Relaxed structures from a DFT study of interstitial N at the Frank partial of interstitial type in Si (Fd-3m)

They can include metastable forms and reference structures, such as a clean host or a free molecule. Learned potentials proposed many of the starting structures, and made any amorphous part.

The defect in the dipole's cell (NSi624, charge -1), relaxed in r2SCAN:
625
Lattice="20.0514 -20.3168 -0.0005 20.2121 20.3168 -0.0013 0 0 15.3992" pbc="T T T"
Si 25.354 -12.394 0.017
Si 25.368 -10.052 0.045
Si 18.642 -9.765 0.024
Si 14.11 -9.17 0.016
Si 20.889 -9.017 0.035
Si 14.13 -6.777 0.047
Si 27.837 2.801 0.043
Si 25.564 6.775 0.037
Si 18.795 9.018 0.032
Si 25.579 9.17 0.003
Si 21.044 9.767 0.014
Si 14.328 12.408 0.022
Si 27.651 -9.523 0.082
Si 27.645 -7.144 0.085
Si 20.911 -6.667 0.065
Si 29.912 -6.579 0.078
Si 23.187 -5.982 0.073
Si 16.364 -5.902 0.064
Si 29.933 -4.194 0.087
Si 23.22 -3.611 0.1
Si 16.379 -3.521 0.107
Si 25.5 -2.911 0.102
Si 11.797 -2.813 0.12
Si 18.657 -2.74 0.108
Si 25.351 -0.501 0.138
Si 27.532 0.29 0.133
Si 20.967 0.373 0.147
Si 21.033 2.745 0.1
Si 23.315 3.521 0.092
Si 16.45 3.602 0.122
Si 23.328 5.902 0.051
Si 16.493 5.978 0.085
Si 9.776 6.564 0.12
Si 18.772 6.666 0.064
Si 12.04 7.145 0.103
Si 12.035 9.527 0.082
Si 14.318 10.062 0.051
Si 18.697 -0.367 0.161
Si 14.163 2.894 0.154
Si 9.758 4.168 0.171
Si 14.173 0.472 0.267
Si 11.913 -0.295 0.423
N 30.274 0.299 1.092
Si 8.3 -1.341 1.484
Si 6.012 -1.137 1.614
Si 33.588 -1.124 1.74
Si 5.955 1.125 1.672
Si 33.597 1.13 1.715
Si 19.742 -19.148 1.781
Si 8.502 -3.637 1.848
Si 35.733 -1.928 1.802
Si 3.846 1.955 1.761
Si 37.806 1.978 1.778
Si 22.127 16.005 1.846
Si 22.082 18.347 1.753
Si 19.934 19.158 1.78
Si 24.117 -16.061 1.882
Si 17.559 -15.996 1.869
Si 19.753 -15.202 1.877
Si 26.441 -13.25 1.941
Si 13.076 -13.208 1.898
Si 19.755 -12.87 1.911
Si 15.259 -12.233 1.911
Si 21.99 -12.138 1.924
Si 15.27 -9.875 1.939
Si 10.806 -9.577 1.907
Si 10.853 -7.198 1.897
Si 6.383 -4.77 1.85
Si 33.319 -4.715 1.922
Si 35.613 -4.239 1.882
Si 28.893 -0.543 1.865
Si 31.171 3.665 1.92
Si 6.361 4.741 1.902
Si 33.295 4.783 1.878
Si 28.841 7.204 1.913
Si 22.193 9.025 1.94
Si 28.885 9.585 1.902
Si 24.422 9.883 1.924
Si 17.701 12.154 1.92
Si 24.429 12.241 1.891
Si 19.935 12.883 1.901
Si 26.61 13.221 1.875
Si 13.24 13.273 1.95
Si 19.932 15.215 1.866
Si 28.737 -10.436 2.012
Si 22.016 -9.801 1.957
Si 24.293 -9.166 1.971
Si 17.498 -9.019 1.952
Si 30.99 -7.487 2.006
Si 24.323 -6.798 1.993
Si 17.517 -6.657 1.985
Si 26.606 -6.16 2.005
Si 12.974 -6.033 1.975
Si 19.778 -5.881 1.994
Si 26.668 -3.737 2.018
Si 12.965 -3.595 2.034
Si 19.815 -3.518 2.028
Si 28.964 -3.056 1.977
Si 22.101 -2.785 2.034
Si 15.226 -2.737 2.041
Si 31.337 1.347 2.027
Si 24.479 2.72 2.013
Si 17.595 2.796 2.048
Si 19.885 3.525 2.025
Si 26.749 3.57 2.011
Si 19.916 5.889 1.99
Si 26.727 6.019 1.961
Si 13.105 6.209 2.032
Si 22.179 6.662 1.973
Si 15.386 6.827 2.007
Si 8.693 7.501 2.03
Si 15.406 9.191 1.976
Si 17.682 9.818 1.954
Si 10.951 10.45 2.008
Si 22.12 -0.407 2.07
Si 24.39 0.323 2.125
Si 17.57 0.42 2.102
Si 10.79 3.158 2.13
Si 13.069 3.801 2.07
Si 15.303 -0.341 2.164
Si 10.873 0.72 2.423
Si 8.825 -0.069 3.345
Si 5.031 -1.928 3.56
Si 7.152 1.595 3.592
Si 34.655 1.934 3.624
Si 20.758 -18.342 3.709
Si 32.437 -1.497 3.736
Si 2.876 -1.159 3.668
Si 36.814 -1.139 3.698
Si 2.844 1.154 3.684
Si 36.811 1.177 3.699
Si 18.905 18.357 3.7
Si 20.831 -15.999 3.796
Si 23.048 -15.26 3.809
Si 16.462 -15.229 3.799
Si 16.432 -12.906 3.831
Si 23.081 -12.945 3.846
Si 18.645 -12.096 3.84
Si 11.957 -10.223 3.836
Si 9.704 -6.543 3.812
Si 5.179 -4.217 3.765
Si 9.725 -4.153 3.795
Si 32.247 -3.816 3.849
Si 7.443 3.882 3.823
Si 34.505 4.229 3.792
Si 32.131 7.736 3.829
Si 25.581 9.169 3.849
Si 27.738 10.246 3.826
Si 21.048 12.108 3.827
Si 27.781 12.61 3.804
Si 23.261 12.917 3.812
Si 16.609 12.962 3.841
Si 23.223 15.239 3.776
Si 16.638 15.276 3.807
Si 18.854 16.013 3.786
Si 25.359 -12.384 3.865
Si 25.376 -10.039 3.894
Si 18.653 -9.754 3.872
Si 27.659 -9.502 3.929
Si 14.117 -9.159 3.867
Si 20.902 -9.001 3.884
Si 27.656 -7.115 3.93
Si 14.133 -6.769 3.897
Si 20.933 -6.649 3.912
Si 29.913 -6.513 3.927
Si 16.368 -5.896 3.914
Si 23.214 -5.95 3.919
Si 29.932 -4.1 3.93
Si 23.288 -3.572 3.942
Si 25.573 -2.823 3.946
Si 21.045 2.744 3.949
Si 27.996 2.828 3.93
Si 23.33 3.517 3.932
Si 29.989 4.235 3.852
Si 23.333 5.899 3.897
Si 16.493 5.979 3.934
Si 29.991 6.601 3.85
Si 18.773 6.667 3.912
Si 25.568 6.773 3.879
Si 18.796 9.018 3.88
Si 12.034 9.529 3.931
Si 21.045 9.767 3.861
Si 14.318 10.059 3.898
Si 14.33 12.403 3.866
Si 16.383 -3.517 3.957
Si 11.796 -2.813 3.969
Si 18.662 -2.737 3.957
Si 18.718 -0.366 4.016
Si 25.733 -0.401 3.978
Si 28.374 0.325 4.042
Si 30.877 0.312 4.002
Si 20.997 0.371 4
Si 14.163 2.894 4.003
Si 16.45 3.603 3.971
Si 9.755 4.167 4.021
Si 9.774 6.564 3.97
Si 12.038 7.146 3.952
Si 14.171 0.472 4.116
Si 11.91 -0.295 4.272
Si 8.296 -1.34 5.332
Si 6.009 -1.137 5.463
Si 5.949 1.125 5.521
Si 19.752 -19.146 5.634
Si 35.865 -1.945 5.646
Si 33.768 -1.098 5.59
Si 33.875 1.164 5.626
Si 3.84 1.956 5.611
Si 37.82 1.981 5.637
Si 22.076 18.349 5.599
Si 19.926 19.158 5.623
Si 24.117 -16.06 5.731
Si 17.562 -15.992 5.72
Si 19.756 -15.201 5.726
Si 10.852 -7.193 5.748
Si 6.382 -4.77 5.699
Si 35.629 -4.244 5.735
Si 8.5 -3.636 5.696
Si 33.346 4.827 5.74
Si 24.429 12.24 5.739
Si 19.936 12.883 5.748
Si 26.611 13.221 5.724
Si 19.933 15.214 5.714
Si 22.127 16.007 5.695
Si 13.104 -13.175 5.752
Si 26.442 -13.247 5.789
Si 19.758 -12.868 5.761
Si 15.282 -12.212 5.763
Si 21.992 -12.138 5.773
Si 15.282 -9.859 5.789
Si 22.016 -9.801 5.805
Si 10.806 -9.571 5.759
Si 24.291 -9.168 5.82
Si 17.509 -9.007 5.801
Si 30.994 -7.469 5.844
Si 24.318 -6.802 5.842
Si 17.527 -6.647 5.833
Si 12.974 -6.031 5.825
Si 19.79 -5.872 5.84
Si 33.331 -4.718 5.756
Si 31.658 1.519 5.755
Si 26.76 3.581 5.833
Si 31.222 3.772 5.775
Si 6.361 4.743 5.751
Si 19.917 5.889 5.838
Si 26.728 6.028 5.804
Si 22.181 6.661 5.818
Si 28.83 7.232 5.771
Si 22.194 9.024 5.788
Si 15.406 9.191 5.823
Si 28.879 9.605 5.761
Si 17.682 9.819 5.801
Si 24.423 9.881 5.77
Si 17.701 12.155 5.767
Si 13.249 13.271 5.788
Si 28.739 -10.429 5.857
Si 26.598 -6.172 5.858
Si 26.644 -3.758 5.868
Si 12.964 -3.594 5.884
Si 19.831 -3.508 5.87
Si 28.93 -3.131 5.924
Si 22.125 -2.777 5.867
Si 15.225 -2.736 5.889
Si 22.189 -0.403 5.908
Si 24.486 0.333 5.88
Si 17.57 0.42 5.946
Si 24.497 2.73 5.853
Si 17.597 2.796 5.895
Si 19.888 3.525 5.869
Si 13.067 3.8 5.918
Si 13.104 6.208 5.88
Si 15.385 6.827 5.855
Si 8.693 7.506 5.878
Si 10.952 10.462 5.851
Si 15.303 -0.341 6.011
Si 10.788 3.157 5.979
Si 28.921 -0.7 6.203
Si 10.868 0.719 6.272
Si 8.821 -0.069 7.194
Si 5.028 -1.927 7.409
Si 30.892 0.076 7.373
Si 7.148 1.595 7.441
Si 32.573 -1.575 7.509
Si 2.872 -1.16 7.516
Si 2.842 1.154 7.538
Si 20.756 -18.344 7.569
Si 20.831 -16 7.647
Si 5.179 -4.217 7.616
Si 9.723 -4.15 7.645
Si 36.861 -1.143 7.573
Si 36.904 1.169 7.599
Si 34.782 1.964 7.557
Si 23.224 15.24 7.624
Si 18.863 16.008 7.64
Si 18.941 18.35 7.568
Si 23.047 -15.261 7.659
Si 16.485 -15.215 7.657
Si 16.443 -12.895 7.685
Si 23.079 -12.947 7.695
Si 25.358 -12.388 7.715
Si 18.653 -12.091 7.692
Si 11.954 -10.226 7.686
Si 25.374 -10.043 7.743
Si 18.655 -9.751 7.723
Si 14.116 -9.161 7.716
Si 20.902 -9.002 7.733
Si 14.133 -6.77 7.746
Si 9.703 -6.54 7.663
Si 32.26 -3.864 7.682
Si 7.442 3.882 7.672
Si 29.961 4.206 7.696
Si 34.535 4.249 7.659
Si 23.331 5.901 7.745
Si 29.977 6.585 7.693
Si 25.566 6.775 7.725
Si 32.124 7.729 7.675
Si 18.796 9.019 7.728
Si 25.579 9.171 7.699
Si 21.045 9.768 7.709
Si 14.319 10.059 7.745
Si 27.733 10.256 7.684
Si 21.048 12.109 7.676
Si 14.332 12.403 7.712
Si 27.778 12.618 7.658
Si 23.261 12.918 7.66
Si 16.613 12.958 7.693
Si 16.645 15.271 7.661
Si 27.657 -9.51 7.779
Si 27.656 -7.126 7.78
Si 20.928 -6.651 7.762
Si 29.922 -6.552 7.792
Si 23.207 -5.961 7.771
Si 16.369 -5.897 7.761
Si 29.946 -4.158 7.816
Si 23.254 -3.585 7.796
Si 16.385 -3.516 7.803
Si 25.543 -2.873 7.806
Si 11.795 -2.813 7.819
Si 18.665 -2.736 7.798
Si 21.006 0.372 7.822
Si 21.045 2.745 7.793
Si 27.906 2.828 7.79
Si 23.328 3.519 7.77
Si 16.449 3.602 7.816
Si 16.493 5.978 7.781
Si 9.774 6.564 7.817
Si 18.772 6.667 7.759
Si 12.038 7.147 7.799
Si 12.034 9.53 7.774
Si 25.538 -0.452 7.886
Si 18.722 -0.364 7.854
Si 14.162 2.893 7.85
Si 9.754 4.167 7.869
Si 27.808 0.303 8.029
Si 14.167 0.471 7.961
Si 11.908 -0.296 8.119
Si 8.291 -1.34 9.183
Si 6.003 -1.137 9.315
Si 31.407 1.345 9.322
Si 33.756 -1.111 9.436
Si 5.949 1.125 9.374
Si 33.698 1.152 9.394
Si 19.781 -19.15 9.514
Si 8.5 -3.635 9.548
Si 35.859 -1.948 9.497
Si 3.839 1.954 9.466
Si 37.858 1.983 9.534
Si 22.133 16.004 9.547
Si 22.094 18.346 9.459
Si 19.95 19.156 9.49
Si 24.115 -16.063 9.582
Si 17.572 -15.992 9.577
Si 19.763 -15.201 9.581
Si 26.44 -13.252 9.639
Si 13.081 -13.205 9.597
Si 19.758 -12.87 9.614
Si 15.265 -12.23 9.611
Si 21.991 -12.142 9.625
Si 15.272 -9.873 9.638
Si 10.805 -9.572 9.609
Si 10.852 -7.194 9.598
Si 6.381 -4.767 9.552
Si 33.33 -4.734 9.607
Si 35.627 -4.249 9.585
Si 31.192 3.654 9.584
Si 6.359 4.739 9.601
Si 33.311 4.787 9.582
Si 28.83 7.224 9.622
Si 22.191 9.027 9.636
Si 28.88 9.6 9.611
Si 24.419 9.886 9.619
Si 17.704 12.151 9.618
Si 24.426 12.244 9.589
Si 19.939 12.88 9.6
Si 26.608 13.225 9.578
Si 13.251 13.256 9.639
Si 19.939 15.211 9.567
Si 28.737 -10.44 9.707
Si 22.011 -9.807 9.656
Si 24.286 -9.18 9.67
Si 17.5 -9.017 9.65
Si 30.999 -7.5 9.702
Si 24.307 -6.816 9.693
Si 17.516 -6.656 9.682
Si 26.587 -6.198 9.709
Si 12.974 -6.032 9.675
Si 19.778 -5.882 9.69
Si 26.623 -3.79 9.725
Si 12.964 -3.595 9.732
Si 19.81 -3.518 9.721
Si 22.096 -2.788 9.721
Si 15.225 -2.737 9.736
Si 24.465 2.744 9.711
Si 17.592 2.797 9.741
Si 19.88 3.526 9.712
Si 26.727 3.602 9.703
Si 19.912 5.89 9.685
Si 26.715 6.043 9.661
Si 13.105 6.207 9.727
Si 22.175 6.665 9.664
Si 15.386 6.824 9.703
Si 8.692 7.498 9.727
Si 15.408 9.187 9.67
Si 17.683 9.816 9.652
Si 10.954 10.44 9.705
Si 28.906 -3.15 9.767
Si 22.116 -0.411 9.763
Si 24.382 0.346 9.782
Si 17.562 0.42 9.783
Si 10.789 3.157 9.828
Si 13.068 3.8 9.766
Si 15.298 -0.341 9.855
Si 28.837 -0.706 10.04
Si 10.871 0.718 10.12
Si 8.825 -0.069 11.042
Si 30.834 0.066 11.156
Si 5.031 -1.927 11.268
Si 32.526 -1.591 11.331
Si 7.154 1.595 11.29
Si 20.775 -18.346 11.44
Si 2.875 -1.161 11.381
Si 36.849 -1.144 11.421
Si 2.857 1.152 11.402
Si 36.791 1.169 11.419
Si 34.627 1.931 11.359
Si 18.933 18.353 11.418
Si 20.833 -16.003 11.503
Si 23.048 -15.264 11.512
Si 16.465 -15.232 11.503
Si 23.077 -12.951 11.547
Si 16.427 -12.91 11.533
Si 18.64 -12.102 11.541
Si 11.951 -10.235 11.534
Si 9.703 -6.541 11.513
Si 5.179 -4.216 11.469
Si 9.725 -4.151 11.495
Si 32.24 -3.882 11.526
Si 7.443 3.882 11.522
Si 29.963 4.155 11.524
Si 34.508 4.228 11.5
Si 29.985 6.55 11.53
Si 32.118 7.717 11.522
Si 25.573 9.181 11.548
Si 27.735 10.25 11.535
Si 21.047 12.108 11.53
Si 27.78 12.614 11.509
Si 23.261 12.916 11.514
Si 16.615 12.955 11.542
Si 23.225 15.238 11.479
Si 16.647 15.269 11.508
Si 18.862 16.009 11.488
Si 25.355 -12.395 11.565
Si 25.368 -10.053 11.593
Si 18.644 -9.762 11.572
Si 27.652 -9.526 11.628
Si 14.112 -9.167 11.565
Si 20.892 -9.014 11.583
Si 27.645 -7.148 11.631
Si 14.13 -6.775 11.596
Si 20.913 -6.663 11.612
Si 29.912 -6.574 11.635
Si 23.191 -5.978 11.621
Si 16.363 -5.901 11.612
Si 23.227 -3.603 11.645
Si 21.022 2.748 11.642
Si 27.881 2.814 11.64
Si 23.298 3.53 11.624
Si 23.319 5.91 11.595
Si 16.492 5.979 11.633
Si 18.772 6.666 11.611
Si 25.552 6.791 11.576
Si 18.795 9.018 11.58
Si 12.037 9.518 11.627
Si 21.044 9.766 11.562
Si 14.322 10.048 11.594
Si 14.338 12.388 11.559
Si 29.922 -4.184 11.655
Si 16.376 -3.521 11.654
Si 25.511 -2.902 11.656
Si 11.797 -2.813 11.669
Si 18.652 -2.741 11.651
Si 25.474 -0.477 11.736
Si 18.686 -0.368 11.701
Si 20.951 0.375 11.672
Si 14.163 2.894 11.701
Si 16.45 3.603 11.668
Si 9.755 4.165 11.719
Si 9.775 6.562 11.668
Si 12.04 7.139 11.65
Si 27.728 0.277 11.847
Si 14.171 0.472 11.811
Si 11.912 -0.295 11.969
Si 8.303 -1.339 13.033
Si 6.016 -1.137 13.166
Si 5.964 1.125 13.227
Si 31.306 1.319 13.184
Si 19.729 -19.15 13.348
Si 35.835 -1.945 13.339
Si 33.722 -1.125 13.261
Si 33.609 1.137 13.251
Si 3.858 1.955 13.32
Si 22.073 18.348 13.315
Si 19.922 19.155 13.349
Si 24.119 -16.06 13.433
Si 17.554 -16.002 13.424
Si 19.749 -15.21 13.429
Si 13.072 -13.215 13.446
Si 10.852 -7.199 13.447
Si 6.384 -4.768 13.402
Si 33.337 -4.756 13.438
Si 35.625 -4.249 13.427
Si 8.502 -3.636 13.398
Si 37.787 1.971 13.356
Si 31.176 3.635 13.437
Si 33.298 4.774 13.428
Si 24.428 12.241 13.443
Si 26.609 13.223 13.427
Si 19.933 15.214 13.419
Si 22.127 16.005 13.398
Si 26.441 -13.251 13.49
Si 19.746 -12.88 13.462
Si 15.256 -12.237 13.46
Si 21.98 -12.153 13.474
Si 15.267 -9.879 13.488
Si 21.998 -9.821 13.506
Si 10.804 -9.579 13.457
Si 24.27 -9.2 13.52
Si 17.495 -9.023 13.501
Si 30.998 -7.507 13.548
Si 24.282 -6.843 13.544
Si 17.512 -6.661 13.533
Si 12.973 -6.034 13.525
Si 19.772 -5.887 13.542
Si 26.695 3.618 13.534
Si 6.362 4.74 13.452
Si 19.913 5.89 13.539
Si 26.706 6.049 13.5
Si 22.176 6.664 13.523
Si 28.839 7.197 13.464
Si 22.192 9.026 13.49
Si 15.406 9.191 13.527
Si 28.885 9.581 13.456
Si 17.682 9.817 13.504
Si 24.42 9.883 13.475
Si 17.701 12.153 13.472
Si 19.935 12.882 13.452
Si 13.252 13.241 13.48
Si 28.737 -10.441 13.56
Si 26.557 -6.24 13.558
Si 26.571 -3.85 13.572
Si 12.964 -3.597 13.584
Si 19.801 -3.524 13.573
Si 28.837 -3.231 13.59
Si 22.084 -2.795 13.575
Si 15.224 -2.738 13.589
Si 22.06 -0.417 13.599
Si 24.299 0.346 13.606
Si 17.56 0.42 13.644
Si 24.438 2.744 13.552
Si 17.591 2.796 13.596
Si 19.88 3.526 13.572
Si 13.069 3.8 13.619
Si 13.106 6.207 13.581
Si 15.386 6.827 13.557
Si 8.693 7.498 13.579
Si 10.954 10.436 13.552
Si 15.296 -0.341 13.709
Si 10.79 3.158 13.679
Si 28.676 -0.816 13.775
Si 10.877 0.719 13.972
Si 30.665 -0.189 14.851
Si 8.832 -0.071 14.896
Si 5.035 -1.927 15.112
Si 32.491 -1.647 15.142
Si 7.163 1.595 15.145
Si 2.88 -1.16 15.221
Si 2.845 1.153 15.237
Si 34.582 1.922 15.201
Si 20.759 -18.345 15.264
Si 20.83 -16.002 15.348
Si 5.179 -4.217 15.317
Si 9.725 -4.152 15.345
Si 36.791 -1.146 15.287
Si 36.754 1.168 15.266
Si 34.495 4.221 15.348
Si 23.224 15.239 15.327
Si 18.852 16.013 15.339
Si 18.889 18.358 15.277
Si 23.046 -15.264 15.361
Si 16.454 -15.237 15.351
Si 23.076 -12.95 15.396
Si 16.422 -12.914 15.382
Si 18.635 -12.105 15.391
Si 11.949 -10.242 15.383
Si 9.704 -6.543 15.362
Si 32.253 -3.93 15.356
Si 7.445 3.883 15.373
Si 29.948 4.114 15.379
Si 29.981 6.521 15.385
Si 32.112 7.707 15.373
Si 27.738 10.245 15.378
Si 21.047 12.108 15.379
Si 27.782 12.61 15.355
Si 23.26 12.917 15.363
Si 16.608 12.961 15.394
Si 16.637 15.276 15.361
